Relaxed crystal structures

SmNi2As2 (I4/mmm), relaxed in r2SCAN+rVV10:
{"group": "I4/mmm", "cell": {"a": 4.036, "c": 9.868}, "sites": [["Sm", "2a", 0, 0, 0], ["Ni", "4d", 0, 0.5, 0.25], ["As", "4e", 0, 0, 0.3687]]}

Sm6Ni20As13 (P-6), relaxed in r2SCAN+rVV10:
{"group": "P-6", "cell": {"a": 13.025, "c": 3.9}, "sites": [["Sm", "3k", 0.4673, 0.2797, 0.5], ["Sm", "3j", 0.5309, 0.7171, 0], ["As", "3j", 0.2788, 0.232, 0], ["As", "3k", 0.7255, 0.7671, 0.5], ["As", "3j", 0.5236, 0.1361, 0], ["As", "3k", 0.4798, 0.8646, 0.5], ["As", "1a", 0, 0, 0], ["Ni", "1e", "2/3", "1/3", 0], ["Ni", "1d", "1/3", "2/3", 0.5], ["Ni", "3j", 0.3208, 0.0762, 0], ["Ni", "3k", 0.6883, 0.9297, 0.5], ["Ni", "3j", 0.5633, 0.9779, 0], ["Ni", "3k", 0.436, 0.0228, 0.5], ["Ni", "3k", 0.1437, 0.0798, 0.5], ["Ni", "3j", 0.0877, 0.1976, 0]]}

Sm4Ni10As7 (P-6), relaxed in r2SCAN+rVV10:
{"group": "P-6", "cell": {"a": 16.902, "c": 3.934}, "sites": [["Sm", "3k", 0.3567, 0.2343, 0.5], ["Sm", "3j", 0.6425, 0.7643, 0], ["Sm", "3k", 0.5601, 0.1762, 0.5], ["Sm", "3j", 0.4407, 0.8242, 0], ["As", "3j", 0.2087, 0.1872, 0], ["As", "3k", 0.7949, 0.8126, 0.5], ["As", "3j", 0.4085, 0.1298, 0], ["As", "3k", 0.5938, 0.8715, 0.5], ["As", "3j", 0.6105, 0.0738, 0], ["As", "3k", 0.3896, 0.9261, 0.5], ["As", "1e", "2/3", "1/3", 0], ["As", "1d", "1/3", "2/3", 0.5], ["As", "1a", 0, 0, 0], ["Ni", "3j", 0.5111, 0.2835, 0], ["Ni", "3k", 0.4894, 0.7173, 0.5], ["Ni", "3j", 0.2507, 0.0742, 0], ["Ni", "3k", 0.7556, 0.931, 0.5], ["Ni", "3j", 0.4487, 0.0139, 0], ["Ni", "3k", 0.551, 0.9863, 0.5], ["Ni", "3j", 0.6535, 0.9594, 0], ["Ni", "3k", 0.3463, 0.0411, 0.5], ["Ni", "3k", 0.1099, 0.0672, 0.5], ["Ni", "3j", 0.0589, 0.1516, 0]]}

Sm11Ni4In9 (Cmmm), relaxed in r2SCAN+rVV10:
{"group": "Cmmm", "cell": {"a": 14.558, "b": 21.815, "c": 3.68}, "sites": [["Sm", "8p", 0.2472, 0.1694, 0], ["Sm", "4i", 0, 0.1614, 0], ["Sm", "4i", 0, 0.3746, 0], ["Sm", "4g", 0.3129, 0, 0], ["Sm", "2a", 0, 0, 0], ["Ni", "8q", 0.3471, 0.1016, 0.5], ["In", "8q", 0.1027, 0.2648, 0.5], ["In", "8q", 0.1503, 0.0699, 0.5], ["In", "2c", 0.5, 0, 0.5]]}

Sm6Ni15As10 (P63/m), relaxed in r2SCAN+rVV10:
{"group": "P6_3/m", "cell": {"a": 16.696, "c": 3.967}, "sites": [["Sm", "6h", 0.3494, 0.2312, 0.75], ["Sm", "6h", 0.5588, 0.1748, 0.75], ["As", "6h", 0.1941, 0.1769, 0.25], ["As", "6h", 0.4048, 0.1282, 0.25], ["As", "6h", 0.6125, 0.0725, 0.25], ["As", "2d", "2/3", "1/3", 0.25], ["Ni", "6h", 0.5099, 0.2824, 0.25], ["Ni", "6h", 0.2452, 0.0692, 0.25], ["Ni", "6h", 0.449, 0.0132, 0.25], ["Ni", "6h", 0.6593, 0.9579, 0.25], ["Ni", "6h", 0.1041, 0.0705, 0.75]]}

Sm6Ni15Sb10 (P63/m), relaxed in r2SCAN+rVV10:
{"group": "P6_3/m", "cell": {"a": 17.581, "c": 4.19}, "sites": [["Sm", "6h", 0.3434, 0.226, 0.75], ["Sm", "6h", 0.5602, 0.172, 0.75], ["Sb", "6h", 0.1824, 0.1666, 0.25], ["Sb", "6h", 0.4052, 0.1249, 0.25], ["Sb", "6h", 0.6178, 0.0699, 0.25], ["Sb", "2d", "2/3", "1/3", 0.25], ["Ni", "6h", 0.5092, 0.2815, 0.25], ["Ni", "6h", 0.2457, 0.0663, 0.25], ["Ni", "6h", 0.4557, 0.0125, 0.25], ["Ni", "6h", 0.6698, 0.9585, 0.25], ["Ni", "6h", 0.0884, 0.0771, 0.75]]}

Sm12Ni27Sb20 (P-6), relaxed in r2SCAN+rVV10:
{"group": "P-6", "cell": {"a": 17.475, "c": 4.196}, "sites": [["Sm", "3k", 0.3449, 0.2342, 0.5], ["Sm", "3j", 0.6559, 0.7708, 0], ["Sm", "3k", 0.5588, 0.1708, 0.5], ["Sm", "3j", 0.4398, 0.8288, 0], ["Sb", "3j", 0.1821, 0.1696, 0], ["Sb", "3k", 0.8169, 0.8303, 0.5], ["Sb", "3j", 0.4063, 0.1349, 0], ["Sb", "3k", 0.5931, 0.8742, 0.5], ["Sb", "3j", 0.6055, 0.06, 0], ["Sb", "3k", 0.3886, 0.9328, 0.5], ["Sb", "1e", "2/3", "1/3", 0], ["Sb", "1d", "1/3", "2/3", 0.5], ["Ni", "3j", 0.5106, 0.2915, 0], ["Ni", "3k", 0.4911, 0.716, 0.5], ["Ni", "3j", 0.2467, 0.0697, 0], ["Ni", "3k", 0.7521, 0.9306, 0.5], ["Ni", "3j", 0.4464, 0.0166, 0], ["Ni", "3j", 0.6642, 0.9551, 0], ["Ni", "3k", 0.3373, 0.0452, 0.5], ["Ni", "3k", 0.0885, 0.0782, 0.5], ["Ni", "3j", 0.9119, 0.9219, 0]]}

Sm3Ni6Sb5 (P63/m), relaxed in r2SCAN+rVV10:
{"group": "P6_3/m", "cell": {"a": 17.376, "c": 4.201}, "sites": [["Sm", "6h", 0.3448, 0.2344, 0.75], ["Sm", "6h", 0.5597, 0.1691, 0.75], ["Sb", "6h", 0.1821, 0.1709, 0.25], ["Sb", "6h", 0.408, 0.1318, 0.25], ["Sb", "6h", 0.604, 0.0574, 0.25], ["Sb", "2d", "2/3", "1/3", 0.25], ["Ni", "6h", 0.5093, 0.2919, 0.25], ["Ni", "6h", 0.2485, 0.0717, 0.25], ["Ni", "6h", 0.6617, 0.9515, 0.25], ["Ni", "6h", 0.0879, 0.0789, 0.75]]}

Sm3Ni6Sb5 (P-6), relaxed in r2SCAN+rVV10:
{"group": "P-6", "cell": {"a": 17.365, "c": 4.232}, "sites": [["Sm", "3k", 0.3389, 0.2263, 0.5], ["Sm", "3j", 0.6555, 0.7633, 0], ["Sm", "3k", 0.5584, 0.1685, 0.5], ["Sm", "3j", 0.4406, 0.8284, 0], ["Sb", "3j", 0.1779, 0.1736, 0], ["Sb", "3k", 0.8178, 0.8257, 0.5], ["Sb", "3j", 0.4008, 0.1262, 0], ["Sb", "3k", 0.591, 0.8698, 0.5], ["Sb", "3j", 0.6132, 0.062, 0], ["Sb", "3k", 0.3974, 0.94, 0.5], ["Sb", "1e", "2/3", "1/3", 0], ["Sb", "1d", "1/3", "2/3", 0.5], ["Ni", "3j", 0.5078, 0.2849, 0], ["Ni", "3k", 0.491, 0.7093, 0.5], ["Ni", "3j", 0.2427, 0.074, 0], ["Ni", "3k", 0.7498, 0.9239, 0.5], ["Ni", "3j", 0.4537, 0.0178, 0], ["Ni", "3j", 0.6627, 0.9493, 0], ["Ni", "3k", 0.0877, 0.0799, 0.5], ["Ni", "3j", 0.9137, 0.9217, 0]]}

Sm3Ni6Sb5 (P-6), relaxed in r2SCAN:
{"group": "P-6", "cell": {"a": 17.437, "c": 4.252}, "sites": [["Sm", "3k", 0.339, 0.2265, 0.5], ["Sm", "3j", 0.6559, 0.7627, 0], ["Sm", "3k", 0.5582, 0.1682, 0.5], ["Sm", "3j", 0.4412, 0.8287, 0], ["Sb", "3j", 0.1779, 0.1737, 0], ["Sb", "3k", 0.8184, 0.8259, 0.5], ["Sb", "3j", 0.401, 0.1265, 0], ["Sb", "3k", 0.5915, 0.8689, 0.5], ["Sb", "3j", 0.6133, 0.0622, 0], ["Sb", "3k", 0.3976, 0.9398, 0.5], ["Sb", "1e", "2/3", "1/3", 0], ["Sb", "1d", "1/3", "2/3", 0.5], ["Ni", "3j", 0.508, 0.285, 0], ["Ni", "3k", 0.4906, 0.7088, 0.5], ["Ni", "3j", 0.2427, 0.0741, 0], ["Ni", "3k", 0.7501, 0.9239, 0.5], ["Ni", "3j", 0.4536, 0.0178, 0], ["Ni", "3j", 0.6625, 0.949, 0], ["Ni", "3k", 0.0875, 0.0801, 0.5], ["Ni", "3j", 0.9139, 0.9217, 0]]}

Sm3Ni6Sb5 (Pmmn), relaxed in r2SCAN+rVV10:
{"group": "Pmmn", "origin": 2, "cell": {"a": 4.232, "b": 12.654, "c": 9.829}, "sites": [["Sm", "2a", 0.25, 0.25, 0.2399], ["Sm", "4e", 0.25, 0.5787, 0.25], ["Ni", "2b", 0.25, 0.75, 0.007], ["Ni", "2b", 0.25, 0.75, 0.5026], ["Ni", "4e", 0.25, 0.0861, 0.9984], ["Ni", "4e", 0.25, 0.574, 0.6121], ["Sb", "2a", 0.25, 0.25, 0.8534], ["Sb", "4e", 0.25, 0.1168, 0.5135], ["Sb", "4e", 0.25, 0.5836, 0.8652]]}

Sm3Ni6Sb5 (P21/m), relaxed in r2SCAN+rVV10:
{"group": "P2_1/m", "cell": {"a": 12.654, "b": 4.227, "c": 10.715, "beta": 113.19}, "sites": [["Sm", "2e", 0.1638, 0.25, 0.2405], ["Sm", "2e", 0.4957, 0.25, 0.2487], ["Sm", "2e", 0.837, 0.25, 0.2503], ["Ni", "2e", 0.5832, 0.25, 0.0048], ["Ni", "2e", 0.9169, 0.25, -0.0002], ["Ni", "2e", 0.2526, 0.25, -0.0014], ["Ni", "2e", 0.7505, 0.25, 0.5032], ["Ni", "2e", 0.6103, 0.25, 0.6125], ["Ni", "2e", 0.9639, 0.25, 0.6106], ["Sb", "2e", 0.3703, 0.25, 0.8567], ["Sb", "2e", 0.1227, 0.25, 0.514], ["Sb", "2e", 0.3876, 0.25, 0.5131], ["Sb", "2e", 0.7041, 0.25, 0.865], ["Sb", "2e", 0.0385, 0.25, 0.8627]]}

Sm12Ni27Sb20 (Pmm2), relaxed in r2SCAN+rVV10:
{"group": "Pmm2", "cell": {"a": 4.203, "b": 12.677, "c": 20.35}, "sites": [["Sm", "1a", 0, 0, 0.1225], ["Sm", "2g", 0, 0.3404, 0.1225], ["Ni", "1b", 0, 0.5, -0.0122], ["Ni", "2g", 0, 0.1749, -0.0002], ["Ni", "1b", 0, 0.5, 0.2454], ["Ni", "2g", 0, 0.3277, 0.3089], ["Ni", "1a", 0, 0, 0.3231], ["Sb", "1a", 0, 0, 0.4407], ["Sb", "2g", 0, 0.1487, 0.2498], ["Sb", "2g", 0, 0.3321, 0.4303], ["Sm", "1d", 0.5, 0.5, 0.3776], ["Sm", "2h", 0.5, 0.1623, 0.3733], ["Ni", "1c", 0.5, 0, 0.0047], ["Ni", "2h", 0.5, 0.3249, -0.0081], ["Ni", "1c", 0.5, 0, 0.2494], ["Ni", "2h", 0.5, 0.175, 0.1891], ["Ni", "1d", 0.5, 0.5, 0.1688], ["Sb", "1d", 0.5, 0.5, 0.0513], ["Sb", "2h", 0.5, 0.357, 0.2472], ["Sb", "2h", 0.5, 0.1694, 0.0677], ["Sm", "1a", 0, 0, 0.6224], ["Sm", "2g", 0, 0.334, 0.6212], ["Ni", "1b", 0, 0.5, 0.497], ["Ni", "2g", 0, 0.1725, 0.5015], ["Ni", "1b", 0, 0.5, 0.7452], ["Ni", "2g", 0, 0.3284, 0.8025], ["Ni", "1a", 0, 0, 0.8221], ["Sb", "1a", 0, 0, 0.9402], ["Sb", "2g", 0, 0.1492, 0.7484], ["Sb", "2g", 0, 0.3306, 0.924], ["Sm", "1d", 0.5, 0.5, 0.8731], ["Sm", "2h", 0.5, 0.161, 0.8697], ["Ni", "1c", 0.5, 0, 0.5049], ["Ni", "2h", 0.5, 0.3312, 0.4975], ["Ni", "1c", 0.5, 0, 0.7483], ["Ni", "2h", 0.5, 0.1782, 0.6891], ["Sb", "1d", 0.5, 0.5, 0.5647], ["Sb", "2h", 0.5, 0.3704, 0.7384], ["Sb", "2h", 0.5, 0.168, 0.568]]}

Sm12Ni27Sb20 (Pmm2), relaxed in r2SCAN+rVV10:
{"group": "Pmm2", "cell": {"a": 8.415, "b": 12.691, "c": 10.149}, "sites": [["Sm", "1a", 0, 0, 0.2416], ["Sm", "1c", 0.5, 0, 0.245], ["Sm", "2g", 0, 0.3375, 0.2505], ["Sm", "2h", 0.5, 0.3392, 0.2508], ["Ni", "1b", 0, 0.5, 0.9841], ["Ni", "1d", 0.5, 0.5, 0.9848], ["Ni", "2g", 0, 0.1758, 0.0077], ["Ni", "2h", 0.5, 0.1675, 0.0007], ["Ni", "1b", 0, 0.5, 0.4944], ["Ni", "1d", 0.5, 0.5, 0.4989], ["Ni", "2g", 0, 0.327, 0.6123], ["Ni", "2h", 0.5, 0.32, 0.6186], ["Ni", "1a", 0, 0, 0.6539], ["Sb", "1a", 0, 0, 0.8905], ["Sb", "1c", 0.5, 0, 0.8639], ["Sb", "2g", 0, 0.1445, 0.4995], ["Sb", "2h", 0.5, 0.1287, 0.5171], ["Sb", "2g", 0, 0.3326, 0.8565], ["Sb", "2h", 0.5, 0.33, 0.8606], ["Sm", "2f", 0.2529, 0.5, 0.7492], ["Sm", "4i", 0.2455, 0.163, 0.75], ["Ni", "2e", 0.26, 0, 0.0084], ["Ni", "4i", 0.2488, 0.3263, 0.9929], ["Ni", "2e", 0.2517, 0, 0.5038], ["Ni", "4i", 0.2564, 0.1717, 0.3831], ["Ni", "2f", 0.2449, 0.5, 0.3496], ["Sb", "2f", 0.2498, 0.5, 0.1133], ["Sb", "4i", 0.2545, 0.3509, 0.4957], ["Sb", "4i", 0.2523, 0.1684, 0.1394]]}
